Relaxed surfaces of Ti5Sn5Ir3Pt2Li3 (I-4m2)

Miller indices refer to the conventional cell with roughly a = 4.4 Å, c = 31.1 Å. A slab's termination, or an adsorbate's site, needn't be the most stable one. Unless it was free, the lattice is the bulk crystal's, which may come from another functional.

A (105) slab (9 Ir, 9 Li, 6 Pt, 15 Sn and 15 Ti atoms), relaxed in r2SCAN+rVV10 with the first 18 atoms held:
54
Lattice="4.3877 0 0 -2.1939 19.1166 0 0 0 24.6107" pbc="T T F"
Ti 0 7.704 10.944
Ti 0 0.068 10.951
Ti 2.194 3.942 10.987
Ti 2.194 11.563 10.969
Ti 0 15.423 10.995
Ir 2.194 1.376 11.867
Pt 0 5.194 11.864
Ir 2.194 9.013 11.861
Ir 0 12.855 11.874
Pt 2.194 16.674 11.871
Sn 2.194 6.446 12.741
Sn 0 17.927 12.749
Sn 0 2.682 12.783
Sn 0 10.304 12.766
Sn 2.194 14.163 12.791
Li 0 0.117 13.664
Li 0 7.768 13.667
Li 2.194 11.582 13.661
Ti 0 2.67 7.505
Ti 0 10.303 7.481
Ti 2.194 14.108 7.518
Ti 2.194 6.395 7.617
Ti 0 17.877 7.617
Pt 0 0.092 8.241
Pt 0 7.728 8.236
Ir 2.194 11.517 8.346
Ir 2.194 3.871 8.382
Ir 0 15.363 8.385
Sn 2.194 1.305 9.13
Sn 0 5.208 9.128
Sn 2.194 8.954 9.116
Sn 0 12.817 9.085
Sn 2.194 16.685 9.131
Li 0 2.628 10.133
Li 0 10.289 10.127
Li 2.194 14.09 10.133
Ti 2.194 1.395 14.624
Ti 0 5.203 14.571
Ti 2.194 9.038 14.612
Ti 0 12.87 14.639
Ti 2.194 16.681 14.576
Pt 0 2.659 15.428
Ir 2.195 6.485 15.439
Ir 0 10.321 15.443
Pt 2.194 14.133 15.439
Ir 0 17.974 15.434
Sn 2.194 3.927 16.129
Sn 0 15.415 16.118
Sn 0 0.157 16.34
Sn 0.001 7.775 16.315
Sn 2.194 11.619 16.333
Li 0 5.23 17.402
Li 2.194 16.72 17.41
Li 2.194 9.072 17.461

A (100) slab (15 Ir, 15 Li, 10 Pt, 25 Sn and 25 Ti atoms), relaxed in r2SCAN+rVV10:
90
Lattice="4.3877 0 0 0 31.3125 0 0 0 23.4755" pbc="T T F"
Li 2.194 28.785 5.744
Li 2.194 17.019 6.093
Li 2.194 23.304 6.117
Sn 0 3.139 7.136
Sn 0 9.483 7.127
Sn 0 15.814 7.174
Sn 0 22.052 7.258
Sn 0 28.241 7.257
Ti 0 6.383 7.431
Ti 0 12.629 7.424
Pt 2.194 20.378 7.435
Pt 2.194 26.553 7.429
Ti 0 31.281 7.48
Ir 2.194 1.605 7.584
Ir 2.194 7.883 7.641
Ir 2.194 14.17 7.567
Ti 0 18.901 7.577
Ti 0 25.108 7.595
Ti 2.194 15.746 9.439
Ti 2.194 28.16 9.444
Ti 2.194 3.148 9.499
Pt 0 4.699 9.484
Ti 2.194 9.459 9.514
Pt 0 11.001 9.49
Li 0 14.229 9.521
Sn 2.194 18.811 9.549
Ti 2.194 21.933 9.459
Li 0 1.606 9.554
Sn 2.194 6.188 9.63
Li 0 7.926 9.56
Sn 2.194 12.499 9.594
Ir 0 17.294 9.576
Ir 0 23.516 9.62
Sn 2.194 25.027 9.566
Ir 0 29.751 9.572
Sn 2.194 31.24 9.572
Ti 0 0.002 11.738
Ir 2.194 1.568 11.738
Sn 0 3.188 11.738
Ti 0 6.246 11.738
Ir 2.194 7.844 11.738
Sn 0 9.477 11.738
Ti 0 12.531 11.738
Ir 2.194 14.097 11.738
Sn 0 15.663 11.738
Li 2.194 17.187 11.738
Ti 0 18.84 11.738
Pt 2.194 20.353 11.738
Sn 0 21.845 11.738
Li 2.194 23.412 11.738
Ti 0 25.082 11.738
Pt 2.194 26.612 11.738
Sn 0 28.108 11.738
Li 2.194 29.668 11.738
Sn 2.194 6.188 13.846
Li 0 1.606 13.922
Li 0 7.926 13.916
Sn 2.194 12.499 13.882
Ir 0 17.294 13.899
Sn 2.194 18.811 13.926
Ir 0 23.516 13.856
Sn 2.194 25.027 13.909
Ir 0 29.751 13.904
Sn 2.194 31.24 13.904
Ti 2.194 3.148 13.976
Pt 0 4.699 13.992
Ti 2.194 9.459 13.961
Pt 0 11.001 13.985
Li 0 14.229 13.955
Ti 2.194 15.746 14.037
Ti 2.194 21.933 14.017
Ti 2.194 28.16 14.031
Ir 2.194 7.883 15.834
Ir 2.194 1.605 15.891
Ir 2.194 14.17 15.908
Ti 0 18.901 15.899
Ti 0 25.108 15.881
Ti 0 6.383 16.045
Pt 2.194 20.378 16.04
Pt 2.194 26.553 16.047
Ti 0 31.281 15.995
Ti 0 12.629 16.051
Sn 0 22.052 16.218
Sn 0 28.241 16.219
Sn 0 3.139 16.339
Sn 0 9.483 16.349
Sn 0 15.814 16.302
Li 2.194 17.019 17.382
Li 2.194 23.304 17.359
Li 2.194 28.785 17.731

A (105) slab (9 Ir, 9 Li, 6 Pt, 15 Sn and 15 Ti atoms), relaxed in r2SCAN+rVV10 with the first 21 atoms held:
54
Lattice="4.3877 0 0 -2.1939 19.1166 0 0 0 25.4775" pbc="T T F"
Li 0 2.635 10.94
Li 0 10.285 10.944
Li 2.194 14.1 10.937
Ti 0 0.068 11.821
Ti 0 7.704 11.813
Ti 2.194 11.563 11.839
Ti 2.194 3.942 11.857
Ti 0 15.423 11.864
Ir 2.194 1.376 12.737
Pt 0 5.194 12.733
Ir 2.194 9.013 12.731
Ir 0 12.855 12.744
Pt 2.194 16.674 12.741
Sn 2.194 6.446 13.611
Sn 0 10.304 13.636
Sn 0 17.927 13.618
Sn 0 2.682 13.653
Sn 2.194 14.163 13.66
Li 0 0.117 14.534
Li 0 7.768 14.537
Li 2.194 11.582 14.531
Li 0 12.823 7.268
Ti 0 2.67 8.35
Ti 0 10.216 8.309
Ti 2.194 14.224 8.384
Ti 2.194 6.391 8.501
Ti 0 17.874 8.46
Ir 2.194 11.559 9.016
Pt 0 0.093 9.096
Pt 0 7.73 9.118
Ir 2.194 3.87 9.235
Ir 0 15.365 9.193
Sn 2.194 1.301 9.997
Sn 0 5.203 10.007
Sn 2.194 8.999 9.974
Sn 0 12.803 9.994
Sn 2.194 16.705 10.014
Ti 2.194 1.411 15.513
Ti 0 5.212 15.511
Ti 2.194 9.034 15.479
Ti 0 12.856 15.524
Ti 2.194 16.683 15.451
Pt 0 2.657 16.292
Ir 2.194 6.536 16.265
Ir 0 10.304 16.333
Pt 2.194 14.119 16.307
Ir 0 17.962 16.31
Sn 2.194 3.987 16.991
Sn 0 15.406 16.98
Sn 0 0.164 17.196
Sn 0 7.703 17.161
Sn 2.194 11.606 17.207
Li 2.194 9.036 18.303
Li 2.194 16.718 18.281

A (103) slab (9 Ir, 9 Li, 6 Pt, 15 Sn and 15 Ti atoms), relaxed in r2SCAN+rVV10 with the first 21 atoms held:
54
Lattice="4.3877 0 0 -2.1939 16.9834 0 0 0 27.2731" pbc="T T F"
Ti 0 9.805 11.395
Li 0 4.666 11.614
Sn 2.194 16.509 11.833
Ir 2.194 11.279 12.015
Ti 2.194 6.138 12.233
Sn 0 12.732 12.626
Pt 0 7.546 12.825
Ti 0 2.344 13.018
Li 2.194 14.171 13.23
Sn 2.194 8.956 13.418
Ir 2.194 3.816 13.637
Ti 0 15.66 13.856
Li 0 10.444 14.043
Sn 0 5.286 14.255
Pt 0 0.085 14.448
Ti 2.194 11.882 14.648
Sn 2.194 1.495 15.041
Ir 0 13.336 15.259
Ti 0 8.104 15.44
Li 0 2.965 15.659
Sn 2.194 14.809 15.878
Ti 0 11.718 7.553
Li 2.194 16.433 8.063
Ir 2.194 12.979 8.239
Ti 2.194 7.821 8.418
Sn 0 14.675 8.485
Pt 0 9.276 8.736
Ti 0 4.126 9.072
Sn 2.194 10.629 9.399
Ir 2.194 5.499 9.69
Ti 2.194 0.309 9.984
Sn 0 6.978 10.139
Li 0 12.255 10.083
Pt 0 1.738 10.285
Ti 2.194 13.709 10.576
Sn 2.194 3.129 10.967
Ir 0 15.056 11.296
Ir 2.194 9.614 16.005
Ti 2.194 4.497 16.34
Sn 0 10.951 16.608
Pt 0 5.845 16.861
Ti 0 0.639 17.106
Li 2.194 12.449 17.199
Sn 2.194 7.366 17.525
Ir 2.194 2.075 17.665
Ti 0 13.836 17.956
Sn 0 3.567 18.242
Ti 2.194 10.129 18.527
Pt 2.194 15.249 18.497
Sn 0 16.672 18.845
Ir 0 11.657 19.107
Li 0 7.122 19.206
Li -0.001 1.265 19.849
Sn 2.194 12.868 19.93

A (101) slab (9 Ir, 9 Li, 6 Pt, 15 Sn and 15 Ti atoms), relaxed in r2SCAN+rVV10 with the first 18 atoms held:
54
Lattice="4.3877 0 0 -2.1939 15.8092 0 0 0 27.3116" pbc="T T F"
Ti 0 11.751 11.695
Ir 2.194 13.334 11.917
Sn 0 14.896 12.136
Li 0 0.632 12.353
Ti 2.194 2.232 12.577
Pt 0 3.745 12.789
Sn 2.194 5.259 13.001
Li 0 6.839 13.222
Ti 2.194 8.42 13.444
Pt 0 9.933 13.656
Sn 2.194 11.448 13.868
Li 0 13.046 14.092
Ti 2.194 14.591 14.309
Ir 2.194 0.344 14.527
Sn 0 1.926 14.749
Ti 0 4.953 15.173
Ir 2.194 6.535 15.395
Sn 0 8.115 15.616
Li 0 1.217 6.791
Ti 0 12.565 7.495
Li 0 7.624 7.631
Sn 0 15.676 7.67
Ir 2.194 13.985 7.843
Ti 2.194 2.897 8.478
Pt 0 4.373 8.54
Sn 2.194 6.062 8.569
Pt 0 10.49 9.186
Ti 2.194 9.002 9.26
Sn 2.194 11.984 9.56
Li 0 13.755 9.803
Ti 2.194 15.295 9.912
Ir 2.194 1.008 10.241
Sn 0 2.522 10.404
Ti 0 5.645 10.753
Ir 2.194 7.182 11.126
Sn 0 8.724 11.227
Ti 0 11.156 16.142
Ir 2.194 12.754 16.241
Sn 0 14.225 16.454
Li 0 0.062 16.705
Ti 2.194 1.56 16.958
Pt 0 3.079 17.184
Sn 2.194 4.578 17.226
Li 0 6.241 17.497
Ti 2.194 7.852 17.849
Pt 0 9.3 18.038
Sn 2.194 10.984 18.315
Ti 2.194 13.969 18.53
Ir 0 15.603 18.665
Sn 0 1.242 19.328
Ti 0 4.395 19.441
Ir 2.194 5.928 19.461
Sn 0 7.338 19.993
Li 0 11.039 20.035

A (001) slab (6 Ir, 6 Li, 4 Pt, 10 Sn and 10 Ti atoms), relaxed in r2SCAN+rVV10 with the first 18 atoms held:
36
Lattice="6.2052 0 0 0 6.2052 0 0 0 30.3562" pbc="T T F"
Ti 0 0 12.071
Sn 3.103 0 12.07
Sn 0 3.103 12.07
Ti 3.103 3.103 12.071
Pt 1.551 1.551 13.599
Pt 4.654 4.654 13.599
Sn 0 0 15.128
Ti 3.103 0 15.127
Ti 0 3.103 15.127
Sn 3.103 3.103 15.128
Li 1.551 1.551 16.742
Ir 4.654 1.551 16.726
Ir 1.551 4.654 16.726
Li 4.654 4.654 16.742
Ti 0 0 18.303
Sn 3.103 0 18.303
Sn 0 3.103 18.303
Ti 3.103 3.103 18.303
Pt 1.551 1.551 7.717
Sn 3.25 3.251 8.743
Sn 6.058 6.057 8.743
Ti 6.188 3.118 8.934
Ti 3.12 6.19 8.934
Li 1.551 1.551 10.405
Ir 4.654 1.551 10.499
Ir 1.551 4.654 10.5
Li 4.654 4.654 10.56
Li 4.654 1.551 19.782
Ir 1.551 1.551 19.855
Li 1.551 4.654 19.933
Ir 4.654 4.654 19.855
Ti 3.118 0.016 21.425
Ti 6.19 3.087 21.425
Sn 6.059 0.146 21.611
Sn 3.249 2.956 21.611
Pt 1.551 4.654 22.644

A (1 1 10) slab (15 Ir, 15 Li, 10 Pt, 25 Sn and 25 Ti atoms), relaxed in r2SCAN+rVV10:
90
Lattice="6.2052 0 0 0 22.0402 0 0 0 23.5784" pbc="T T F"
Li 2.092 11.115 5.962
Li 1.965 2.331 6.054
Li 1.966 15.547 6.072
Sn 2.951 0.098 7.201
Sn 2.956 4.532 7.204
Sn 2.972 8.884 7.17
Sn 3.012 13.321 7.205
Sn 2.934 17.78 7.187
Ti 0.013 0.157 7.54
Pt 4.601 6.723 7.54
Ti 0.023 8.967 7.505
Ti 6.186 13.312 7.519
Pt 4.586 19.96 7.538
Ir 4.636 2.278 7.611
Ti 6.039 4.441 7.604
Ir 4.644 11.1 7.551
Ir 4.608 15.524 7.595
Ti 6.021 17.678 7.594
Ti 3.106 2.371 9.541
Ti 3.103 6.656 9.523
Ti 3.069 11.126 9.467
Ti 3.096 15.597 9.519
Ti 3.092 19.891 9.521
Ir 1.525 0.064 9.618
Li 4.523 0.116 9.571
Pt 1.532 4.531 9.593
Sn 0.005 6.701 9.61
Ir 1.53 8.885 9.588
Li 4.549 8.934 9.551
Sn 0.051 11.118 9.599
Ir 1.532 13.324 9.602
Li 4.553 13.323 9.576
Sn 0.078 15.537 9.632
Pt 1.518 17.768 9.582
Sn 6.196 19.934 9.606
Sn 0.089 2.303 9.664
Sn 3.101 17.706 11.748
Ti 6.189 0.132 11.817
Sn 3.101 0.169 11.831
Pt 4.68 2.32 11.798
Sn 3.113 4.482 11.763
Ti 6.204 4.511 11.78
Li 1.616 6.733 11.814
Ir 4.651 6.721 11.804
Sn 3.116 8.938 11.789
Ti 6.193 8.938 11.789
Li 1.616 11.142 11.764
Ir 4.651 11.154 11.774
Sn 3.113 13.393 11.815
Ti 6.204 13.365 11.799
Pt 4.68 15.556 11.78
Ti 6.189 17.744 11.761
Li 1.605 19.958 11.789
Ir 4.623 19.958 11.789
Sn 0.078 2.338 13.947
Sn 0.089 15.572 13.915
Pt 1.518 0.108 13.996
Ir 1.532 4.552 13.976
Li 4.553 4.552 14.002
Sn 0.051 6.757 13.98
Li 4.549 8.941 14.027
Ir 1.53 8.99 13.99
Sn 0.005 11.174 13.968
Pt 1.532 13.344 13.986
Ti 3.106 15.505 14.038
Ir 1.525 17.811 13.961
Li 4.523 17.76 14.007
Sn 6.196 19.981 13.972
Ti 3.096 2.279 14.059
Ti 3.069 6.749 14.112
Ti 3.103 11.219 14.056
Ti 3.092 20.024 14.058
Ti 6.021 0.197 15.985
Ir 4.608 2.352 15.984
Ir 4.644 6.775 16.028
Pt 4.601 11.152 16.038
Ti 6.039 13.434 15.974
Ir 4.636 15.597 15.967
Ti 0.013 17.718 16.039
Pt 4.586 19.955 16.04
Ti 6.186 4.564 16.06
Ti 0.023 8.908 16.074
Sn 2.934 0.095 16.391
Sn 3.012 4.554 16.374
Sn 2.972 8.992 16.408
Sn 2.956 13.343 16.374
Sn 2.951 17.777 16.377
Li 1.966 2.328 17.506
Li 1.965 15.544 17.524
Li 2.092 6.76 17.616

A (102) slab (15 Ir, 15 Li, 10 Pt, 25 Sn and 25 Ti atoms), relaxed in r2SCAN+rVV10 with the first 42 atoms held:
90
Lattice="4.3877 0 0 0 32.5189 0 0 0 26.9761" pbc="T T F"
Ti 2.194 1.282 11.176
Sn 2.194 17.54 11.176
Pt 2.194 25.622 11.163
Pt 0 2.753 11.589
Ti 0 10.833 11.575
Sn 0 27.094 11.575
Sn 2.194 4.225 12.001
Ir 2.194 12.373 12.006
Ti 2.194 20.484 12.001
Li 2.194 28.648 12.011
Li 0 5.762 12.432
Sn 0 13.891 12.432
Ir 0 22.021 12.432
Ti 0 30.151 12.432
Ti 2.194 7.299 12.863
Li 2.194 15.394 12.853
Sn 2.194 23.557 12.862
Ir 2.194 31.669 12.857
Sn 0 0.689 13.289
Pt 0 8.77 13.275
Ti 0 16.949 13.289
Sn 2.194 10.243 13.688
Pt 2.194 18.42 13.701
Ti 2.194 26.501 13.687
Ti 0 3.632 14.114
Li 0 11.797 14.123
Sn 0 19.893 14.114
Ir 0 28.04 14.119
Ir 2.194 5.17 14.544
Ti 2.194 13.299 14.544
Li 2.194 21.429 14.544
Sn 2.194 29.559 14.544
Sn 0 6.706 14.975
Ir 0 14.818 14.97
Ti 0 22.966 14.975
Li 0 31.061 14.966
Ti 2.194 0.098 15.401
Sn 2.194 16.356 15.401
Pt 2.194 24.438 15.388
Pt 0 1.569 15.814
Ti 0 9.649 15.8
Sn 0 25.91 15.8
Li 2.194 16.773 7.427
Ti 0 12.255 7.524
Ir 2.194 13.609 8.05
Sn 0 15.303 8.112
Ti 2.194 8.508 8.854
Pt 0 9.992 8.995
Li 2.194 22.882 9.139
Ti 0 18.161 9.316
Sn 2.194 11.413 9.489
Li 0 32.413 9.455
Pt 2.194 19.612 9.585
Ti 2.194 27.889 9.598
Sn 0 21.259 9.81
Ti 0 4.945 9.979
Li 0 13.095 9.97
Ir 0 29.249 10.123
Sn 2.194 30.923 10.172
Ti 2.194 14.602 10.287
Ir 2.194 6.371 10.398
Sn 0 7.891 10.678
Ir 0 16.057 10.826
Ti 0 24.117 10.957
Sn 2.194 3.016 16.113
Ir 2.194 11.212 16.174
Ti 2.194 19.3 16.27
Ti 0 28.954 16.52
Li 0 4.612 16.588
Sn 0 12.617 16.606
Ir 0 20.797 16.638
Ir 2.194 30.619 16.894
Li 2.194 14.177 17.008
Sn 2.194 22.346 17.028
Ti 2.194 6.155 17.147
Pt 0 7.561 17.508
Li 2.194 26.149 17.484
Ti 0 15.65 17.586
Sn 0 31.957 17.701
Pt 2.194 17.118 17.943
Sn 2.194 9.167 17.979
Sn 0 18.575 18.112
Ti 0 2.533 18.271
Ir 2.194 4.042 18.505
Ti 2.194 12.034 18.613
Li 2.194 20.266 18.915
Ir 0 13.63 18.995
Sn 0 5.378 19.206
Li 0 9.062 19.698
Sn 2.194 14.933 19.662

A (118) slab (30 Ir, 30 Li, 20 Pt, 50 Sn and 50 Ti atoms), relaxed in r2SCAN+rVV10:
180
Lattice="6.2052 0 0 0 39.9568 0 0 0 26.8569" pbc="T T F"
Li 2.122 37.695 6.25
Li 5.033 8.924 7.246
Sn 3.014 0.075 7.314
Li 4.876 18.713 7.273
Li 2.022 28.939 7.269
Sn 5.943 15.563 7.54
Ti 0.126 39.899 7.621
Sn 3 35.609 7.68
Ir 1.454 17.561 7.818
Ir 4.678 37.876 7.838
Ti 3.111 15.738 7.965
Ti 0.032 35.732 7.982
Sn 6.034 11.251 8.081
Pt 1.455 13.491 8.173
Li 1.612 20.224 8.195
Sn 2.982 31.255 8.171
Pt 4.619 33.486 8.262
Ti 2.899 11.22 8.496
Sn 6.034 6.829 8.625
Sn 2.988 26.841 8.65
Ti 6.065 31.206 8.577
Ir 1.507 9.058 8.749
Ir 4.66 29.061 8.832
Ti 3.083 6.9 8.932
Ti 0.048 26.943 8.983
Sn 6.068 2.523 9.108
Sn 3.059 22.463 9.111
Pt 1.474 4.706 9.178
Pt 4.637 24.719 9.202
Ti 2.904 2.439 9.374
Ti 6.114 22.468 9.442
Li 4.586 0.273 9.631
Ir 4.782 20.34 9.562
Ir 1.494 0.334 9.669
Sn 3.177 18.178 9.728
Ti 0.066 18.093 9.753
Ti 3.068 38.041 9.751
Sn 0.041 38.045 9.907
Li 1.444 15.883 9.976
Ir 4.619 15.866 10.013
Li 4.559 35.863 10.035
Ir 1.545 35.849 10.077
Ti 6.197 13.619 10.158
Sn 3.096 13.674 10.222
Ti 3.122 33.61 10.234
Sn 0.031 33.665 10.309
Pt 4.616 11.507 10.453
Pt 1.557 31.502 10.545
Ti 6.189 9.342 10.643
Ti 3.14 29.346 10.733
Sn 3.184 9.285 10.766
Sn 0.118 29.292 10.867
Ir 4.59 7.038 11.021
Li 1.408 7.105 10.972
Li 4.558 27.094 11.004
Ir 1.56 27.062 11.056
Sn 3.068 4.858 11.25
Ti 6.163 4.852 11.163
Ti 3.132 24.836 11.173
Sn 0.039 24.889 11.266
Pt 4.616 2.705 11.45
Pt 1.567 22.717 11.456
Ti 3.125 20.562 11.617
Sn 0.12 20.504 11.711
Sn 3.103 0.551 11.844
Ti 6.184 0.575 11.814
Ir 1.594 18.296 11.954
Li 4.667 18.328 11.956
Li 1.578 38.293 12.048
Ir 4.643 38.314 12.047
Sn 0.009 16.127 12.188
Ti 3.108 16.136 12.166
Sn 3.112 36.11 12.268
Ti 6.202 36.107 12.259
Ir 1.538 13.915 12.411
Li 4.668 13.938 12.418
Li 1.6 33.912 12.502
Ir 4.66 33.913 12.491
Ti 3.082 11.711 12.605
Sn 6.193 11.699 12.614
Ti 0.022 31.706 12.71
Sn 3.136 31.671 12.707
Pt 1.538 9.534 12.871
Pt 4.719 29.544 13.011
Ti 3.067 7.368 13.189
Sn 6.169 7.392 13.209
Ti 0.019 27.36 13.238
Sn 3.143 27.401 13.242
Ir 1.508 5.171 13.428
Li 4.671 5.171 13.428
Li 1.654 25.149 13.428
Ir 4.659 25.149 13.428
Sn 6.169 2.95 13.648
Ti 0.019 22.938 13.618
Sn 3.143 22.898 13.615
Ti 3.067 2.973 13.668
Pt 4.719 20.755 13.846
Pt 1.538 0.808 13.986
Ti 0.022 18.592 14.147
Sn 3.136 18.628 14.15
Sn 6.193 38.6 14.243
Ti 3.082 38.587 14.252
Li 1.6 16.386 14.355
Ir 4.66 16.385 14.366
Ir 1.538 36.384 14.446
Li 4.668 36.361 14.439
Sn 3.112 14.189 14.589
Ti 6.202 14.192 14.598
Sn 0.009 34.171 14.669
Ti 3.108 34.163 14.691
Li 1.578 12.005 14.809
Ir 4.643 11.985 14.81
Ir 1.594 32.002 14.903
Li 4.667 31.971 14.901
Sn 3.103 9.791 15.013
Ti 6.184 9.767 15.043
Sn 0.12 29.795 15.146
Ti 3.125 29.736 15.24
Pt 4.616 7.636 15.407
Pt 1.567 27.582 15.401
Sn 3.068 5.484 15.607
Sn 0.039 25.41 15.591
Ti 6.163 5.49 15.694
Ti 3.132 25.462 15.684
Ir 4.59 3.304 15.835
Ir 1.56 23.237 15.801
Li 1.408 3.237 15.885
Li 4.558 23.204 15.853
Sn 0.118 21.006 15.99
Sn 3.184 1.057 16.091
Ti 3.14 20.953 16.124
Ti 6.189 1 16.214
Pt 1.557 18.796 16.312
Pt 4.616 38.791 16.404
Sn 0.031 16.634 16.548
Ti 3.122 16.689 16.623
Sn 3.096 36.624 16.634
Ti 6.197 36.68 16.699
Ir 1.545 14.45 16.78
Li 4.559 14.436 16.822
Ir 4.619 34.432 16.844
Sn 0.041 12.254 16.95
Li 1.444 34.416 16.881
Ti 3.068 12.257 17.106
Sn 3.177 32.12 17.129
Ti 0.066 32.206 17.104
Ir 1.494 10.008 17.188
Li 4.586 10.069 17.226
Ir 4.782 29.958 17.294
Ti 6.114 27.831 17.415
Ti 2.904 7.903 17.483
Pt 1.474 5.636 17.679
Sn 6.068 7.819 17.749
Pt 4.637 25.579 17.655
Sn 3.059 27.835 17.745
Ti 3.083 3.442 17.925
Ti 0.048 23.355 17.874
Ir 4.66 21.238 18.025
Ir 1.507 1.283 18.108
Sn 6.034 3.512 18.232
Sn 2.988 23.457 18.207
Ti 6.065 19.093 18.28
Ti 2.899 39.078 18.361
Pt 4.619 16.813 18.595
Sn 2.982 19.044 18.686
Li 1.612 30.075 18.662
Pt 1.455 36.808 18.684
Sn 6.034 39.048 18.775
Ti 0.032 14.567 18.874
Ti 3.111 34.561 18.892
Ir 4.678 12.422 19.019
Ir 1.454 32.738 19.039
Ti 0.126 10.4 19.235
Sn 3 14.69 19.177
Sn 5.943 34.735 19.317
Sn 3.014 10.267 19.543
Li 5.033 1.417 19.611
Li 2.022 21.36 19.588
Li 4.876 31.586 19.584
Li 2.122 12.603 20.607

A (118) slab (30 Ir, 30 Li, 20 Pt, 50 Sn and 50 Ti atoms), relaxed in r2SCAN+rVV10:
180
Lattice="6.2052 0 0 0 39.9568 0 0 0 26.8569" pbc="T T F"
Li 2.095 37.645 6.19
Li 5.032 8.913 7.223
Sn 3.007 0.006 7.295
Li 4.849 18.679 7.282
Li 2.017 28.934 7.258
Sn 5.921 15.545 7.532
Ti 0.128 39.864 7.595
Sn 3.004 35.602 7.676
Ir 1.43 17.534 7.815
Ir 4.691 37.865 7.828
Ti 3.105 15.719 7.965
Ti 0.042 35.721 7.98
Sn 6.025 11.241 8.087
Pt 1.446 13.476 8.177
Li 1.648 20.204 8.176
Sn 2.991 31.249 8.174
Pt 4.624 33.478 8.263
Ti 2.893 11.209 8.499
Sn 6.028 6.828 8.627
Sn 2.997 26.84 8.649
Ti 6.072 31.198 8.578
Ir 1.503 9.053 8.757
Ir 4.673 29.056 8.83
Ti 3.078 6.902 8.935
Ti 0.061 26.94 8.982
Sn 6.064 2.521 9.094
Sn 3.057 22.464 9.099
Pt 1.469 4.704 9.181
Pt 4.645 24.718 9.201
Ti 2.897 2.451 9.383
Ti 6.119 22.465 9.444
Ir 1.498 0.333 9.641
Li 4.582 0.273 9.605
Ir 4.782 20.341 9.58
Sn 3.172 18.172 9.708
Ti 0.071 18.096 9.752
Ti 3.07 38.038 9.754
Sn 0.044 38.042 9.903
Li 1.434 15.877 9.968
Ir 4.613 15.86 10.017
Li 4.565 35.862 10.031
Ir 1.551 35.845 10.076
Ti 6.187 13.613 10.163
Sn 3.087 13.669 10.226
Ti 3.124 33.61 10.237
Sn 0.035 33.662 10.311
Pt 4.608 11.504 10.461
Pt 1.564 31.5 10.548
Ti 6.178 9.339 10.651
Ti 3.145 29.345 10.735
Sn 3.174 9.283 10.778
Sn 0.125 29.291 10.87
Ir 4.588 7.04 11.031
Li 1.4 7.104 10.975
Li 4.569 27.098 11.003
Ir 1.572 27.063 11.057
Ti 6.153 4.855 11.164
Ti 3.14 24.842 11.174
Sn 3.061 4.865 11.252
Sn 0.047 24.891 11.265
Pt 4.608 2.704 11.438
Pt 1.577 22.722 11.454
Ti 3.141 20.565 11.61
Sn 0.134 20.505 11.714
Sn 3.096 0.548 11.829
Ti 6.181 0.574 11.799
Li 4.667 18.327 11.945
Ir 1.602 18.292 11.951
Li 1.574 38.29 12.048
Ir 4.642 38.315 12.037
Sn 0.01 16.126 12.185
Ti 3.109 16.134 12.161
Sn 3.114 36.109 12.267
Ti 6.202 36.105 12.258
Ir 1.534 13.912 12.417
Li 4.666 13.937 12.419
Li 1.604 33.913 12.506
Ir 4.663 33.913 12.493
Ti 3.079 11.709 12.612
Sn 6.188 11.696 12.619
Ti 0.029 31.707 12.715
Sn 3.143 31.67 12.711
Pt 1.533 9.535 12.885
Pt 4.727 29.543 13.01
Ti 3.061 7.369 13.196
Sn 6.163 7.394 13.218
Ti 0.03 27.36 13.241
Sn 3.154 27.399 13.245
Ir 1.501 5.171 13.428
Li 4.666 5.171 13.428
Li 1.662 25.149 13.428
Ir 4.67 25.149 13.428
Sn 6.163 2.948 13.638
Ti 0.03 22.939 13.616
Sn 3.154 22.899 13.612
Ti 3.061 2.972 13.661
Pt 4.727 20.756 13.847
Pt 1.533 0.807 13.972
Ti 0.029 18.592 14.142
Sn 3.143 18.629 14.146
Ti 3.079 38.589 14.245
Sn 6.188 38.602 14.238
Li 1.604 16.386 14.351
Ir 4.663 16.386 14.364
Ir 1.534 36.387 14.44
Li 4.666 36.361 14.438
Sn 3.114 14.19 14.59
Ti 6.202 14.193 14.599
Sn 0.01 34.172 14.672
Ti 3.109 34.165 14.696
Li 1.574 12.009 14.809
Ir 4.642 11.983 14.82
Ir 1.602 32.007 14.906
Li 4.667 31.972 14.912
Sn 3.096 9.794 15.028
Ti 6.181 9.767 15.058
Sn 0.134 29.794 15.142
Ti 3.141 29.734 15.247
Pt 4.608 7.638 15.419
Pt 1.577 27.577 15.403
Sn 3.061 5.477 15.605
Sn 0.047 25.407 15.592
Ti 6.153 5.487 15.693
Ti 3.14 25.456 15.683
Ir 4.588 3.302 15.826
Ir 1.572 23.236 15.8
Li 1.4 3.238 15.882
Li 4.569 23.201 15.854
Sn 0.125 21.008 15.987
Sn 3.174 1.059 16.079
Ti 3.145 20.954 16.122
Ti 6.178 1.003 16.206
Pt 1.564 18.798 16.309
Pt 4.608 38.795 16.396
Sn 0.035 16.636 16.545
Ti 3.124 16.689 16.62
Sn 3.087 36.629 16.631
Ti 6.187 36.685 16.694
Li 4.565 14.437 16.826
Ir 1.551 14.453 16.78
Ir 4.613 34.439 16.84
Li 1.434 34.421 16.889
Sn 0.044 12.257 16.954
Ti 3.07 12.261 17.102
Sn 3.172 32.126 17.149
Ti 0.071 32.202 17.105
Ir 1.498 10.009 17.216
Li 4.582 10.069 17.252
Ir 4.782 29.958 17.277
Ti 6.119 27.834 17.413
Ti 2.897 7.891 17.474
Pt 1.469 5.638 17.676
Pt 4.645 25.58 17.656
Sn 6.064 7.821 17.763
Sn 3.057 27.835 17.758
Ti 3.078 3.44 17.922
Ti 0.061 23.358 17.875
Ir 4.673 21.242 18.027
Ir 1.503 1.289 18.1
Sn 6.028 3.513 18.23
Sn 2.997 23.459 18.208
Ti 6.072 19.101 18.279
Ti 2.893 39.09 18.358
Pt 4.624 16.82 18.594
Sn 2.991 19.049 18.683
Li 1.648 30.094 18.681
Pt 1.446 36.822 18.68
Sn 6.025 39.057 18.77
Ti 0.042 14.577 18.877
Ti 3.105 34.58 18.892
Ir 4.691 12.434 19.029
Ir 1.43 32.764 19.042
Sn 3.004 14.697 19.181
Ti 0.128 10.434 19.262
Sn 5.921 34.753 19.325
Li 5.032 1.429 19.634
Sn 3.007 10.336 19.562
Li 2.017 21.365 19.599
Li 4.849 31.62 19.574
Li 2.095 12.654 20.667
